Relaxed surfaces of Sc2SiS (R-3m)

Miller indices refer to the conventional cell with roughly a = 3.8 Å, c = 18.6 Å. A slab's termination, or an adsorbate's site, needn't be the most stable one. Unless it was free, the lattice is the bulk crystal's, which may come from another functional.

A (10-14) slab (3 S, 6 Sc and 3 Si atoms), relaxed in RPBE:
12
Lattice="3.779 0 0 0 7.7371 0 0 0 20.3111" pbc="T T F"
Si 1.889 2.108 7.238
S 1.889 6.026 7.45
Sc 0 4.076 7.54
Sc 0 0.197 7.578
Sc 1.889 2.143 10.115
S 0 0.177 10.156
Si 0 4.046 10.156
Sc 1.889 5.948 10.196
Sc 0 0.157 12.733
Sc 0 4.015 12.771
S 1.889 2.065 12.861
Si 1.889 5.983 13.073

A (10-14) slab with N added as an adsorbate (1 N, 6 S, 12 Sc and 6 Si atoms), relaxed in RPBE with the first 16 atoms held:
25
Lattice="7.558 0 0 0 7.7371 0 0 0 20.3111" pbc="T T F"
Si 1.889 2.108 5.988
Si 5.668 2.108 5.988
S 1.889 6.026 6.2
S 5.668 6.026 6.2
Sc 0 0.197 6.328
Sc 3.779 0.197 6.328
Sc 0 4.076 6.29
Sc 3.779 4.076 6.29
S 0 0.177 8.906
S 3.779 0.177 8.906
Sc 1.889 2.143 8.865
Sc 5.668 2.143 8.865
Si 0 4.046 8.906
Si 3.779 4.046 8.906
Sc 1.889 5.948 8.946
Sc 5.668 5.948 8.946
Sc 3.778 0.116 11.469
Sc 7.557 0.195 11.473
Sc -0.001 3.92 11.517
Sc 3.778 3.975 11.522
S 1.911 2.033 11.627
S 5.644 2.033 11.627
Si 1.832 5.935 11.892
Si 5.724 5.935 11.893
N 7.557 5.961 12.201

A (10-14) slab with N added as an adsorbate (1 N, 6 S, 12 Sc and 6 Si atoms), relaxed in RPBE with the first 16 atoms held:
25
Lattice="7.558 0 0 0 7.7371 0 0 0 20.3111" pbc="T T F"
Si 1.889 2.108 5.988
Si 5.668 2.108 5.988
S 1.889 6.026 6.2
S 5.668 6.026 6.2
Sc 0 0.197 6.328
Sc 3.779 0.197 6.328
Sc 0 4.076 6.29
Sc 3.779 4.076 6.29
S 0 0.177 8.906
S 3.779 0.177 8.906
Sc 1.889 2.143 8.865
Sc 5.668 2.143 8.865
Si 0 4.046 8.906
Si 3.779 4.046 8.906
Sc 1.889 5.948 8.946
Sc 5.668 5.948 8.946
Sc 0.082 0.212 11.455
Sc 3.697 0.212 11.455
S 5.669 1.859 11.463
Sc 3.876 4.003 11.618
Sc 7.461 4.003 11.618
S 1.889 2.078 11.659
Si 1.89 5.973 11.809
Si 5.668 6.199 12.032
N 5.668 4.546 12.469
